Relaxed point defects in Cd2HfPbO6 (R3)

Each is one defect in a periodic cell, named by the atoms that it adds and removes. Nearby atoms may have rearranged, and its site needn't be the most stable one. Unless it was free, the lattice is the bulk crystal's, which may come from another functional.

One O vacancy (Cd16Hf8O47Pb8), relaxed in r2SCAN:
79
Lattice="5.5991 9.6979 0 0 -19.3957 0 0 6.4652 -10.0057" pbc="T T T"
Cd 2.749 -4.94 -9.555
Cd 5.594 0.023 -9.548
Cd 2.822 4.84 -9.546
Cd 5.549 9.71 -9.474
O 0.985 -11.519 -8.813
O 3.699 -3.043 -8.812
O 3.823 6.639 -8.76
O 1.021 -7.854 -8.698
O 3.931 -6.631 -8.67
O 0.699 -4.914 -8.698
O 1.12 -1.748 -8.712
O 3.517 -0.082 -8.656
O 1.007 1.862 -8.687
O 3.931 3.054 -8.715
O 0.745 4.826 -8.667
O 3.489 9.544 -8.589
Hf 5.441 -3.178 -7.971
Hf 2.821 1.641 -7.78
Hf 5.558 6.519 -7.819
Hf 2.815 -8.159 -7.746
Pb 0.048 -6.437 -7.216
Pb 2.776 -1.584 -7.186
Pb 0.014 3.272 -7.211
Pb 2.697 7.926 -6.91
O 1.709 -3.205 -6.383
O 4.819 -1.876 -6.405
O 4.832 5.06 -6.351
O 2.051 -9.4 -6.263
O 1.974 -6.65 -6.35
O 5.019 -4.547 -6.323
O 2.074 0.226 -6.311
O 4.426 1.734 -6.328
O 1.961 3.027 -6.349
O 4.877 7.841 -6.347
O 4.449 11.426 -6.322
Cd 2.868 -4.844 -5.454
Cd 0.005 -9.659 -5.447
Cd 5.591 9.721 -5.442
Cd 2.893 4.74 -5.336
Cd 0.041 -3.22 -4.572
Cd 2.792 -8.054 -4.52
Cd 5.53 -3.229 -4.476
Cd 2.799 1.585 -4.506
O 1 -11.125 -3.764
O 3.481 6.372 -3.753
O 1.114 -14.7 -3.727
O 3.899 -9.866 -3.702
O 0.701 -8.152 -3.66
O 3.791 -6.202 -3.72
O 1.078 -5.008 -3.669
O 3.46 -3.3 -3.71
O 0.983 -1.372 -3.705
O 3.924 -0.192 -3.725
O 0.703 1.553 -3.706
O 3.773 3.43 -3.65
Hf 2.798 -11.325 -2.811
Hf 5.597 -6.469 -2.795
Hf 2.778 -1.605 -2.781
Hf 5.595 3.226 -2.74
Pb 2.782 -4.845 -2.212
Pb 5.582 -0.003 -2.208
Pb 2.786 4.834 -2.176
Pb 5.588 9.699 -2.208
O 2.028 -12.752 -1.363
O 1.922 -9.977 -1.377
O 4.786 -7.89 -1.394
O 4.73 -5.093 -1.358
O 4.424 -1.584 -1.382
O 1.938 -0.234 -1.362
O 4.414 8.113 -1.362
O 1.604 -6.383 -1.312
O 2.042 -3.037 -1.335
O 4.835 1.795 -1.316
O 1.597 3.279 -1.344
O 4.714 4.592 -1.302
Cd 2.752 -8.088 -0.45
Cd 0.004 -3.239 -0.413
Cd 5.588 -3.239 -0.415
Cd 2.793 1.606 -0.297
